Relaxed structures from a DFT study of these cases:
- MoCl5 adsorbed on a full inhibitor layer of diethyl disulfide (bound by Et2S2 → 2 C2H5S*; 2.7 per nm²) on bare W(110)
- MoCl5 adsorbed on a full inhibitor layer of diethyl disulfide (bound by Et2S2 → 2 C2H5S*; 2.7 per nm²), less one molecule per cell, on bare W(110)
- the reaction MoCl5 → MoCl4* + Cl* at a full inhibitor layer of diethyl disulfide (bound by Et2S2 → 2 C2H5S*; 2.7 per nm²), less one molecule per cell, on bare W(110)

They can include metastable forms and reference structures, such as a clean host or a free molecule. Learned potentials proposed many of the starting structures, and made any amorphous part.

A slab (C16Cl5H40MoS8W84, net moment 1 μB), relaxed in r2SCAN+rVV10 with the first 42 atoms held:
154
Lattice="12.9382 0 0 -5.9863 11.47 0 0 0 27.5" pbc="T T F"
W 3.862 0.273 6
W 11.586 0.819 6
W 6.373 1.365 6
W 1.159 1.912 6
W 8.883 2.458 6
W 3.669 3.004 6
W -1.545 3.55 6
W 6.179 4.096 6
W 0.965 4.643 6
W 8.69 5.189 6
W 3.476 5.735 6
W -1.738 6.281 6
W 5.986 6.827 6
W 0.772 7.374 6
W 8.497 7.92 6
W 3.283 8.466 6
W -1.931 9.012 6
W 5.793 9.558 6
W 0.579 10.104 6
W -4.635 10.651 6
W 3.09 11.197 6
W 0 0 8.235
W 7.724 0.546 8.235
W 2.51 1.092 8.235
W 10.235 1.639 8.235
W 5.021 2.185 8.235
W -0.193 2.731 8.235
W 7.531 3.277 8.235
W 2.317 3.823 8.235
W 10.042 4.37 8.235
W 4.828 4.916 8.235
W -0.386 5.462 8.235
W 7.338 6.008 8.235
W 2.124 6.554 8.235
W -3.09 7.101 8.235
W 4.635 7.647 8.235
W -0.579 8.193 8.235
W 7.145 8.739 8.235
W 1.931 9.285 8.235
W -3.283 9.832 8.235
W 4.441 10.378 8.235
W -0.772 10.924 8.235
W 1.156 1.92 10.45
W 3.681 2.98 10.423
W 6.18 4.095 10.45
W 5.988 6.831 10.443
W 8.483 7.933 10.45
W 3.085 11.199 10.447
W 3.848 0.264 10.497
W 11.599 0.807 10.461
W 6.377 1.356 10.51
W 8.89 2.449 10.473
W -1.534 3.559 10.471
W 0.966 4.659 10.463
W 8.684 5.164 10.451
W 3.469 5.727 10.462
W -1.734 6.291 10.453
W 0.758 7.365 10.52
W 3.259 8.463 10.47
W -1.939 9.038 10.489
W 5.787 9.56 10.474
W 0.561 10.102 10.522
W -4.63 10.672 10.48
W 4.829 4.921 12.537
W 10.212 1.621 12.586
W 5.064 2.221 12.626
W 2.364 3.789 12.594
W 10.065 4.43 12.645
W 7.323 6.028 12.639
W -3.143 7.023 12.562
W 4.649 7.637 12.611
W 7.166 8.774 12.636
W 2.033 9.348 12.632
W 0.004 0.032 12.67
W 7.725 0.543 12.716
W 2.501 1.095 12.704
W -0.161 2.736 12.678
W -0.421 5.414 12.731
W -0.64 8.189 12.718
W -3.293 9.765 12.736
W 4.46 10.368 12.697
W 7.53 3.315 12.761
W 2.188 6.456 12.87
W -0.71 10.977 12.867
S 9.383 2.964 14.406
S 6.209 7.345 14.406
S 1.073 8.069 14.359
S -2.476 8.174 14.5
S -2.696 11.239 14.504
S 6.166 2.814 14.72
S 5.831 10.565 14.696
Cl 2.916 2.748 14.813
Mo 1.159 4.39 14.888
S 0.738 11.098 14.865
Cl -0.226 2.476 15.088
Cl -0.889 5.528 15.141
H 4.977 4.862 15.259
Cl 2.939 6.003 15.257
H 10.842 1.086 15.594
H 9.617 5.475 15.625
H 8.163 6.436 15.736
C 5.74 4.27 15.761
H 6.648 4.874 15.804
H -4.429 10.339 15.835
H 4.798 8.309 16.004
C 11.211 0.182 16.064
H 5.192 1.092 16.131
C -3.503 10.833 16.137
C 9.04 2.919 16.238
C 9.133 6.263 16.194
C -2.989 7.525 16.21
C 5.645 7.65 16.189
C 0.723 8.101 16.188
H -0.048 8.87 16.225
H 3.26 10.833 16.21
C 5.79 0.219 16.38
H 8.632 1.917 16.359
H 8.231 3.637 16.362
H 0.283 7.129 16.396
H 5.267 6.681 16.507
H -0.867 10.845 16.548
H 1.553 1.262 16.639
H -3.548 8.346 16.649
H -2.828 10.107 16.585
H 12.082 0.42 16.677
H -2.042 7.411 16.739
H 2.561 9.119 16.656
H 7.098 9.133 16.784
C 4.125 10.997 16.856
H 10.708 4.125 16.965
C 2.245 0.535 17.058
H 4.332 3.297 17.099
C 5.269 3.853 17.142
C 1.888 8.394 17.1
H 10.925 2.406 17.208
C 10.184 3.2 17.189
H 8.988 5.913 17.222
C 6.617 8.239 17.181
H 3.169 1.055 17.315
H 2.44 7.489 17.34
H 4.434 10.048 17.293
Cl 1.267 4.234 17.365
H 7.254 1.339 17.519
H 7.377 7.527 17.494
C 6.655 0.434 17.599
H 6.019 3.243 17.65
H 9.804 0.182 17.677
H 5.082 4.738 17.757
H 1.339 11.064 17.773
H 1.811 0.155 17.988
H 1.501 8.816 18.032
H 6.06 8.533 18.077
H 9.76 3.287 18.195
H 6.015 0.542 18.481

A slab (C16Cl5H40MoS8W84, net moment 0.9 μB), relaxed in r2SCAN+rVV10 with the first 42 atoms held:
154
Lattice="12.9382 0 0 -5.9863 11.47 0 0 0 27.5" pbc="T T F"
W 3.862 0.273 6
W 11.586 0.819 6
W 6.373 1.365 6
W 1.159 1.912 6
W 8.883 2.458 6
W 3.669 3.004 6
W -1.545 3.55 6
W 6.179 4.096 6
W 0.965 4.643 6
W 8.69 5.189 6
W 3.476 5.735 6
W -1.738 6.281 6
W 5.986 6.827 6
W 0.772 7.374 6
W 8.497 7.92 6
W 3.283 8.466 6
W -1.931 9.012 6
W 5.793 9.558 6
W 0.579 10.104 6
W -4.635 10.651 6
W 3.09 11.197 6
W 0 0 8.235
W 7.724 0.546 8.235
W 2.51 1.092 8.235
W 10.235 1.639 8.235
W 5.021 2.185 8.235
W -0.193 2.731 8.235
W 7.531 3.277 8.235
W 2.317 3.823 8.235
W 10.042 4.37 8.235
W 4.828 4.916 8.235
W -0.386 5.462 8.235
W 7.338 6.008 8.235
W 2.124 6.554 8.235
W -3.09 7.101 8.235
W 4.635 7.647 8.235
W -0.579 8.193 8.235
W 7.145 8.739 8.235
W 1.931 9.285 8.235
W -3.283 9.832 8.235
W 4.441 10.378 8.235
W -0.772 10.924 8.235
W 3.678 2.985 10.441
W 6.183 4.105 10.436
W 3.446 5.737 10.438
W 3.095 11.205 10.43
W 3.841 0.261 10.493
W 11.604 0.815 10.477
W 6.386 1.37 10.484
W 1.159 1.917 10.474
W 8.894 2.445 10.455
W -1.531 3.563 10.481
W 0.963 4.654 10.48
W 8.681 5.155 10.462
W -1.734 6.289 10.463
W 5.979 6.825 10.465
W 0.759 7.364 10.517
W 8.488 7.929 10.466
W 3.269 8.456 10.467
W -1.945 9.023 10.471
W 5.794 9.562 10.471
W 0.565 10.099 10.494
W -4.628 10.681 10.488
W 4.804 4.908 12.536
W 10.204 1.635 12.58
W 5.049 2.154 12.592
W 2.347 3.775 12.618
W -3.141 7.004 12.564
W 4.683 7.626 12.645
W 7.181 8.792 12.632
W 2.049 9.361 12.59
W -0.014 0.03 12.694
W 7.726 0.551 12.7
W -0.178 2.746 12.723
W 7.526 3.298 12.742
W 10.036 4.387 12.654
W -0.438 5.413 12.744
W 7.337 6.039 12.686
W -0.612 8.204 12.711
W 4.465 10.365 12.673
W -0.699 10.949 12.691
W 2.516 1.068 12.777
W -3.273 9.818 12.785
W 2.202 6.459 12.87
S 1.13 8.122 14.343
S 5.803 3.77 14.38
S -2.423 8.231 14.431
S 9.201 2.887 14.473
S 6.297 7.424 14.459
S 5.63 10.654 14.748
S -2.913 11.232 14.745
S 0.645 11.191 14.748
Cl 2.827 2.724 14.863
Mo 1.123 4.405 14.913
Cl -0.343 2.523 15.169
Cl -0.815 5.721 15.196
Cl 2.955 5.969 15.237
H 0.918 0.225 15.723
H 10.727 1.216 15.769
H 5.118 1.253 15.812
H 3.634 11.328 15.846
H 6.811 1.79 15.902
H -4.192 8.05 15.913
C 10.658 0.161 16
C 6.142 0.946 16.027
H 10.489 4.23 15.991
H 8.769 4.656 15.986
H -3.204 6.588 15.991
C -3.179 7.674 16.034
C 9.481 3.835 16.073
H 6.459 5.236 16.106
H 5.11 8.557 16.134
C -4.2 11.154 16.087
C 6.154 4.193 16.174
C 5.708 7.651 16.228
C 1.013 8.239 16.187
H -4.477 10.106 16.203
H 0.132 8.869 16.306
H 2.545 9.747 16.345
H 7.025 3.598 16.428
H 5.042 6.8 16.363
H 0.805 7.227 16.533
H 3.064 8.12 16.828
C 2.239 8.827 16.84
H 4.133 4.539 16.925
H 4.739 2.916 17.206
C 5.027 3.964 17.152
H -2.281 9.266 17.187
H 2.435 1.38 17.269
H 8.475 2.325 17.302
C 9.322 3.013 17.335
C 6.72 7.751 17.343
C -2.48 8.196 17.265
H 7.296 8.675 17.289
C 2.326 0.298 17.365
C 6.276 0.333 17.407
Cl 1.251 4.29 17.389
H 7.41 6.905 17.361
H -1.537 7.675 17.433
C 5.172 11.321 17.397
H 10.222 2.434 17.532
H -0.328 10.907 17.503
H 7.31 0.051 17.618
H 12.163 0.25 17.551
H 5.198 10.247 17.588
H -2.694 11.348 17.649
H 1.999 9.055 17.883
H 10.5 0.299 18.147
H 5.376 4.264 18.146
H -3.113 8.035 18.143
H 1.629 0.115 18.189
H 5.955 1.045 18.173
H 9.174 3.687 18.183
H 6.18 7.755 18.295

A slab (C16H40S8W84), relaxed in r2SCAN+rVV10 with the first 42 atoms held:
148
Lattice="12.9382 0 0 -5.9863 11.47 0 0 0 25" pbc="T T F"
W 3.862 0.273 6
W 11.586 0.819 6
W 6.373 1.365 6
W 1.159 1.912 6
W 8.883 2.458 6
W 3.669 3.004 6
W -1.545 3.55 6
W 6.179 4.096 6
W 0.965 4.643 6
W 8.69 5.189 6
W 3.476 5.735 6
W -1.738 6.281 6
W 5.986 6.827 6
W 0.772 7.374 6
W 8.497 7.92 6
W 3.283 8.466 6
W -1.931 9.012 6
W 5.793 9.558 6
W 0.579 10.104 6
W -4.635 10.651 6
W 3.09 11.197 6
W 0 0 8.235
W 7.724 0.546 8.235
W 2.51 1.092 8.235
W 10.235 1.639 8.235
W 5.021 2.185 8.235
W -0.193 2.731 8.235
W 7.531 3.277 8.235
W 2.317 3.823 8.235
W 10.042 4.37 8.235
W 4.828 4.916 8.235
W -0.386 5.462 8.235
W 7.338 6.008 8.235
W 2.124 6.554 8.235
W -3.09 7.101 8.235
W 4.635 7.647 8.235
W -0.579 8.193 8.235
W 7.145 8.739 8.235
W 1.931 9.285 8.235
W -3.283 9.832 8.235
W 4.441 10.378 8.235
W -0.772 10.924 8.235
W 3.477 5.745 10.412
W 3.84 0.261 10.484
W 11.589 0.802 10.467
W 6.375 1.37 10.487
W 1.143 1.91 10.451
W 8.885 2.443 10.474
W 3.66 3.004 10.465
W -1.543 3.55 10.46
W 6.183 4.095 10.461
W 0.968 4.647 10.462
W 8.688 5.159 10.466
W -1.718 6.297 10.478
W 5.986 6.828 10.469
W 0.782 7.383 10.461
W 8.501 7.931 10.487
W 3.274 8.476 10.456
W -1.941 9.025 10.504
W 5.795 9.562 10.48
W 0.561 10.098 10.501
W -4.625 10.665 10.481
W 3.087 11.194 10.453
W 10.217 1.639 12.627
W -0.179 2.728 12.61
W 2.288 3.812 12.601
W 10.078 4.376 12.647
W 4.789 4.909 12.598
W -0.402 5.371 12.62
W 2.15 6.511 12.616
W -3.106 6.993 12.64
W 4.659 7.619 12.646
W 7.193 8.783 12.638
W 12.912 0.028 12.697
W 7.739 0.532 12.679
W 2.501 1.114 12.696
W 4.98 2.16 12.653
W 7.35 6.04 12.674
W 1.995 9.3 12.658
W 4.435 10.369 12.673
W -0.706 10.958 12.681
W 7.499 3.314 12.77
W -0.565 8.161 12.756
W -3.275 9.867 12.844
S 5.664 3.661 14.419
S 6.277 7.357 14.424
S 1.222 7.784 14.4
S 9.237 2.924 14.498
S -2.294 8.233 14.464
S 5.707 10.72 14.728
S 0.726 11.074 14.712
S 3.098 0.063 14.766
H 9.559 5.033 15.612
H 0.953 0.614 15.719
H 10.053 0.669 15.772
H 11.641 1.45 15.763
H 7.002 1.758 15.756
H 3.623 5.293 15.772
H 10.893 3.907 15.947
C 9.806 4.015 15.921
C 11.115 0.515 15.965
H 3.167 3.608 15.97
H 3.644 7.713 15.955
H 3.174 9.405 15.975
C 1.795 0.036 16.097
C 6.494 0.849 16.07
H 5.419 1.03 16.134
H -0.984 7.128 16.092
C 5.279 3.981 16.218
C -1.918 7.676 16.204
C 1.536 8.031 16.212
H -4.519 10.473 16.233
C 6.324 7.663 16.258
H 8.395 8.174 16.271
C 3.83 4.39 16.351
C 2.973 8.432 16.428
H 5.947 8.681 16.373
H 5.973 4.777 16.499
H -2.702 6.976 16.485
H 0.833 8.801 16.527
H 8.079 6.471 16.615
H 5.613 6.958 16.691
H 1.289 7.075 16.681
H -1.185 9.638 16.73
H 5.519 3.077 16.776
C 7.721 7.49 16.787
H 8.045 3.697 17.133
C -1.82 8.854 17.147
H 2.658 1.687 17.187
C 9.13 3.601 17.21
H 8.131 0.071 17.255
H -2.802 9.289 17.33
C 11.358 0.002 17.373
C 7.072 0.317 17.368
C 2.381 0.644 17.357
H 3.587 4.572 17.403
H 9.358 2.563 17.461
H 3.197 8.475 17.499
H 6.425 11.241 17.538
H 4.796 10.563 17.562
H 3.279 0.113 17.681
H 0.566 10.887 17.703
H 7.763 7.696 17.861
H 9.467 4.234 18.036
H 11.056 0.75 18.112
H -1.404 8.538 18.108
H 1.658 0.619 18.177
H 6.984 1.067 18.16

A slab (C16H40S8W84), relaxed in r2SCAN+rVV10 with the first 42 atoms held:
148
Lattice="12.9382 0 0 -5.9863 11.47 0 0 0 25" pbc="T T F"
W 3.862 0.273 6
W 11.586 0.819 6
W 6.373 1.365 6
W 1.159 1.912 6
W 8.883 2.458 6
W 3.669 3.004 6
W -1.545 3.55 6
W 6.179 4.096 6
W 0.965 4.643 6
W 8.69 5.189 6
W 3.476 5.735 6
W -1.738 6.281 6
W 5.986 6.827 6
W 0.772 7.374 6
W 8.497 7.92 6
W 3.283 8.466 6
W -1.931 9.012 6
W 5.793 9.558 6
W 0.579 10.104 6
W -4.635 10.651 6
W 3.09 11.197 6
W 0 0 8.235
W 7.724 0.546 8.235
W 2.51 1.092 8.235
W 10.235 1.639 8.235
W 5.021 2.185 8.235
W -0.193 2.731 8.235
W 7.531 3.277 8.235
W 2.317 3.823 8.235
W 10.042 4.37 8.235
W 4.828 4.916 8.235
W -0.386 5.462 8.235
W 7.338 6.008 8.235
W 2.124 6.554 8.235
W -3.09 7.101 8.235
W 4.635 7.647 8.235
W -0.579 8.193 8.235
W 7.145 8.739 8.235
W 1.931 9.285 8.235
W -3.283 9.832 8.235
W 4.441 10.378 8.235
W -0.772 10.924 8.235
W 8.688 5.18 10.426
W 3.503 5.723 10.434
W 3.841 0.268 10.478
W 11.581 0.808 10.478
W 6.364 1.368 10.475
W 1.135 1.916 10.456
W 8.896 2.467 10.466
W 3.649 2.997 10.461
W -1.544 3.545 10.456
W 6.187 4.091 10.472
W 0.966 4.641 10.463
W -1.725 6.284 10.476
W 5.993 6.836 10.453
W 0.793 7.385 10.466
W 8.498 7.937 10.487
W 3.27 8.468 10.451
W -1.938 9.025 10.506
W 5.788 9.562 10.488
W 0.563 10.089 10.524
W -4.631 10.661 10.474
W 3.079 11.183 10.477
W 7.795 0.639 12.616
W -0.169 2.714 12.625
W 2.311 3.809 12.616
W 4.778 4.918 12.581
W -0.37 5.404 12.608
W 2.147 6.505 12.616
W -3.12 6.974 12.622
W 4.625 7.629 12.617
W 0.007 0.017 12.67
W 2.522 1.119 12.669
W 10.229 1.65 12.682
W 5.019 2.202 12.681
W 7.49 3.336 12.699
W 10.057 4.359 12.658
W 7.322 5.999 12.651
W -0.595 8.123 12.742
W 7.193 8.766 12.651
W 4.44 10.372 12.688
W -0.707 10.966 12.691
W 1.952 9.307 12.831
W -3.253 9.85 12.818
S 6.223 7.266 14.381
S 1.156 7.635 14.424
S -2.344 8.243 14.431
S 0.955 10.883 14.449
S 10.745 3.162 14.627
S 3.302 0.021 14.655
S 6.204 2.752 14.735
S 5.845 10.554 14.67
H 5.135 4.936 15.048
C 5.477 4.134 15.716
H -0.922 6.005 15.73
H -4.727 10.712 15.688
H 8.837 2.237 15.813
H 8.868 3.993 15.844
H 10.423 0.597 15.882
H 3.538 3.244 15.924
H 3.546 8.357 15.932
H 12.119 1.079 16.013
C 9.473 3.099 16.015
H 3.437 6.603 15.957
C 11.432 0.237 16.072
H 1.436 1.742 16.122
C -3.833 11.181 16.1
H -2.611 5.827 16.155
C 6.321 7.497 16.223
C 1.556 7.6 16.241
C -1.923 7.866 16.203
H 8.217 8.458 16.204
H 6.121 0.594 16.321
H 6.302 4.542 16.31
H 8.313 6.701 16.336
C 0.671 11.115 16.27
C -1.705 6.385 16.391
C 3.05 7.514 16.42
H 5.77 8.416 16.41
H -1.033 8.458 16.411
H -0.019 10.314 16.541
C 4.33 3.637 16.566
H 1.036 6.726 16.636
H 5.785 6.65 16.653
C 7.755 7.583 16.661
H 1.133 8.505 16.674
H -3.311 10.47 16.746
C 1.856 1.01 16.817
H -2.747 8.242 16.806
H 2.583 10.261 16.813
H 8.502 0.547 16.932
C 1.944 11.102 17.085
H 4.656 2.841 17.24
H 3.913 4.447 17.171
H 2.76 1.436 17.252
C 10.099 3.083 17.392
H -1.418 6.179 17.426
H 4.81 10.159 17.447
C 5.55 10.959 17.387
H 10.787 3.918 17.528
H 3.305 7.509 17.484
H 6.539 10.509 17.508
H 1.136 0.847 17.624
H 10.656 2.165 17.574
H 7.829 7.666 17.75
H 11.368 0.16 18.234
H 9.32 3.16 18.158
H 1.709 11.024 18.15

A slab (C16Cl5H40MoS8W84, net moment 1 μB), relaxed in r2SCAN+rVV10 with the first 42 atoms held:
154
Lattice="12.9382 0 0 -5.9863 11.47 0 0 0 27.5" pbc="T T F"
W 3.862 0.273 6
W 11.586 0.819 6
W 6.373 1.365 6
W 1.159 1.912 6
W 8.883 2.458 6
W 3.669 3.004 6
W -1.545 3.55 6
W 6.179 4.096 6
W 0.965 4.643 6
W 8.69 5.189 6
W 3.476 5.735 6
W -1.738 6.281 6
W 5.986 6.827 6
W 0.772 7.374 6
W 8.497 7.92 6
W 3.283 8.466 6
W -1.931 9.012 6
W 5.793 9.558 6
W 0.579 10.104 6
W -4.635 10.651 6
W 3.09 11.197 6
W 0 0 8.235
W 7.724 0.546 8.235
W 2.51 1.092 8.235
W 10.235 1.639 8.235
W 5.021 2.185 8.235
W -0.193 2.731 8.235
W 7.531 3.277 8.235
W 2.317 3.823 8.235
W 10.042 4.37 8.235
W 4.828 4.916 8.235
W -0.386 5.462 8.235
W 7.338 6.008 8.235
W 2.124 6.554 8.235
W -3.09 7.101 8.235
W 4.635 7.647 8.235
W -0.579 8.193 8.235
W 7.145 8.739 8.235
W 1.931 9.285 8.235
W -3.283 9.832 8.235
W 4.441 10.378 8.235
W -0.772 10.924 8.235
W 3.682 2.98 10.423
W 5.988 6.831 10.442
W 3.086 11.199 10.447
W 3.847 0.264 10.498
W 11.599 0.808 10.461
W 6.378 1.356 10.509
W 1.156 1.92 10.451
W 8.892 2.449 10.473
W -1.534 3.56 10.471
W 6.181 4.094 10.45
W 0.966 4.66 10.464
W 8.685 5.163 10.451
W 3.47 5.727 10.462
W -1.734 6.291 10.454
W 0.758 7.364 10.522
W 8.483 7.932 10.451
W 3.258 8.463 10.47
W -1.938 9.038 10.49
W 5.788 9.56 10.475
W 0.561 10.102 10.523
W -4.63 10.672 10.479
W 4.83 4.921 12.537
W 10.213 1.622 12.586
W 5.065 2.218 12.624
W 2.366 3.79 12.597
W 10.064 4.43 12.645
W 7.325 6.028 12.637
W -3.143 7.022 12.564
W 4.65 7.639 12.61
W 7.165 8.772 12.638
W 2.033 9.348 12.634
W 0.002 0.031 12.669
W 7.724 0.541 12.715
W 2.504 1.095 12.702
W -0.159 2.738 12.676
W -0.419 5.414 12.736
W -0.641 8.189 12.719
W -3.294 9.764 12.733
W 4.459 10.367 12.698
W 7.53 3.312 12.761
W 2.191 6.455 12.873
W -0.708 10.976 12.869
S 9.383 2.964 14.407
S 6.203 7.341 14.407
S 1.071 8.07 14.362
S -2.478 8.174 14.503
S -2.693 11.24 14.501
S 6.161 2.815 14.717
S 5.833 10.563 14.695
Cl 2.916 2.748 14.814
Mo 1.157 4.384 14.892
S 0.736 11.1 14.87
Cl -0.226 2.468 15.085
Cl -0.897 5.516 15.143
H 4.968 4.862 15.253
Cl 2.926 6.005 15.272
H 10.851 1.084 15.6
H 9.599 5.475 15.621
H 8.152 6.444 15.738
C 5.732 4.272 15.756
H 6.639 4.876 15.798
H -4.417 10.322 15.831
H 4.788 8.303 16.003
C 11.215 0.175 16.065
H 5.179 1.089 16.128
C -3.497 10.825 16.134
C 9.038 2.908 16.237
C 9.121 6.264 16.193
C -2.993 7.521 16.211
C 5.639 7.649 16.189
C 0.703 8.091 16.188
H -0.099 8.829 16.217
H 3.263 10.839 16.187
C 5.786 0.224 16.382
H 8.643 1.899 16.352
H 8.22 3.615 16.366
H 0.302 7.102 16.393
H 5.265 6.678 16.509
H 1.544 1.247 16.632
H -2.813 10.105 16.581
H -0.861 10.844 16.559
H 12.084 0.405 16.684
H -2.046 7.399 16.736
H -3.546 8.344 16.655
H 2.428 9.257 16.731
H 7.085 9.138 16.782
C 4.121 10.991 16.844
H 10.673 4.14 16.993
C 2.24 0.525 17.054
H 4.33 3.291 17.096
C 5.26 3.859 17.137
C 1.84 8.433 17.116
H 10.941 2.422 17.188
C 10.177 3.194 17.192
H 8.976 5.911 17.221
C 6.609 8.242 17.18
H 3.158 1.051 17.317
H 2.485 7.576 17.29
H 4.419 10.035 17.274
Cl 1.26 4.227 17.368
H 7.242 1.366 17.51
H 7.372 7.534 17.492
C 6.648 0.459 17.601
H 9.796 0.171 17.669
H 6.015 3.263 17.654
H 5.058 4.747 17.744
H 1.335 11.093 17.788
H 1.803 0.141 17.982
H 6.051 8.534 18.075
H 1.413 8.736 18.077
H 9.753 3.241 18.201
H 6.004 0.576 18.478

A slab (C12Cl5H30MoS6W84, net moment 0.9 μB), relaxed in r2SCAN+rVV10 with the first 42 atoms held:
138
Lattice="12.9382 0 0 -5.9863 11.47 0 0 0 25" pbc="T T F"
W 3.862 0.273 6
W 11.586 0.819 6
W 6.373 1.365 6
W 1.159 1.912 6
W 8.883 2.458 6
W 3.669 3.004 6
W -1.545 3.55 6
W 6.179 4.096 6
W 0.965 4.643 6
W 8.69 5.189 6
W 3.476 5.735 6
W -1.738 6.281 6
W 5.986 6.827 6
W 0.772 7.374 6
W 8.497 7.92 6
W 3.283 8.466 6
W -1.931 9.012 6
W 5.793 9.558 6
W 0.579 10.104 6
W -4.635 10.651 6
W 3.09 11.197 6
W 0 0 8.235
W 7.724 0.546 8.235
W 2.51 1.092 8.235
W 10.235 1.639 8.235
W 5.021 2.185 8.235
W -0.193 2.731 8.235
W 7.531 3.277 8.235
W 2.317 3.823 8.235
W 10.042 4.37 8.235
W 4.828 4.916 8.235
W -0.386 5.462 8.235
W 7.338 6.008 8.235
W 2.124 6.554 8.235
W -3.09 7.101 8.235
W 4.635 7.647 8.235
W -0.579 8.193 8.235
W 7.145 8.739 8.235
W 1.931 9.285 8.235
W -3.283 9.832 8.235
W 4.441 10.378 8.235
W -0.772 10.924 8.235
W 8.877 2.482 10.43
W 3.278 8.467 10.429
W 3.86 0.265 10.492
W 11.596 0.837 10.461
W 6.355 1.354 10.502
W 1.142 1.909 10.46
W 3.669 2.999 10.477
W -1.535 3.546 10.486
W 6.181 4.085 10.467
W 0.97 4.622 10.465
W 8.702 5.19 10.454
W 3.482 5.739 10.474
W -1.739 6.277 10.469
W 5.979 6.821 10.453
W 0.758 7.367 10.471
W 8.49 7.934 10.454
W -1.925 9.016 10.525
W 5.787 9.572 10.477
W 0.583 10.088 10.469
W -4.606 10.641 10.458
W 3.096 11.201 10.467
W 7.803 0.61 12.613
W 2.525 1.121 12.633
W 10.21 1.668 12.604
W 2.306 3.754 12.623
W 7.263 6.007 12.588
W 2.152 6.565 12.635
W 4.629 7.733 12.645
W 7.143 8.799 12.625
W 1.962 9.248 12.633
W 4.457 10.393 12.648
W -5.966 11.45 12.628
W 5.06 2.213 12.725
W 7.505 3.302 12.686
W 9.969 4.409 12.699
W 4.772 4.918 12.679
W -0.382 5.404 12.657
W -3.126 7.119 12.663
W -0.212 2.727 12.768
W -0.563 8.063 12.757
W -3.273 9.783 12.783
W -0.708 10.841 12.764
S 11.629 0.899 14.383
S 3.071 5.213 14.431
S 6.271 7.29 14.363
S 1.119 10.665 14.379
S -2.373 11.391 14.411
S 6.439 2.518 14.771
Cl -0.171 4.247 14.945
Mo -1.809 6.173 14.853
Cl -3.429 8.078 14.997
Cl 9.539 4.347 15.111
Cl -0.242 7.976 15.233
H 6.969 4.674 15.676
H 5.237 4.358 15.783
H 1.948 2.867 15.974
C 6.223 3.932 15.952
H 3.494 10.669 16.025
C 11.824 1.018 16.247
H 3.687 2.877 16.22
C 2.763 4.836 16.239
C 6.39 7.407 16.215
H 6.878 9.489 16.187
C 1.355 10.821 16.209
C -2.213 11.107 16.229
H 2.685 9.132 16.349
H 5.154 9.159 16.348
H -1.772 10.111 16.302
H 7.281 0.422 16.41
H -0.141 1.492 16.381
H 9.734 1.527 16.479
C 2.754 3.354 16.525
H 1.807 5.315 16.452
H 7.387 7.04 16.464
H -4.247 10.476 16.512
H 4.49 0.39 16.563
H 5.638 6.71 16.589
C 2.68 10.199 16.581
H 5.907 11.444 16.552
C 6.147 8.828 16.654
H 0.513 10.3 16.663
H 2.005 0.729 16.81
H 3.553 5.366 16.774
C 10.702 1.765 16.928
H 10.842 2.842 16.866
C -3.55 11.206 16.922
Cl -1.831 6.077 17.311
C 6.428 3.446 17.372
H 7.435 3.044 17.501
H 5.711 2.667 17.643
H 2.606 3.185 17.596
H 6.23 8.915 17.741
H 2.866 10.331 17.65
H 10.666 1.482 17.984
H -3.425 10.999 17.987
H 6.311 4.274 18.078
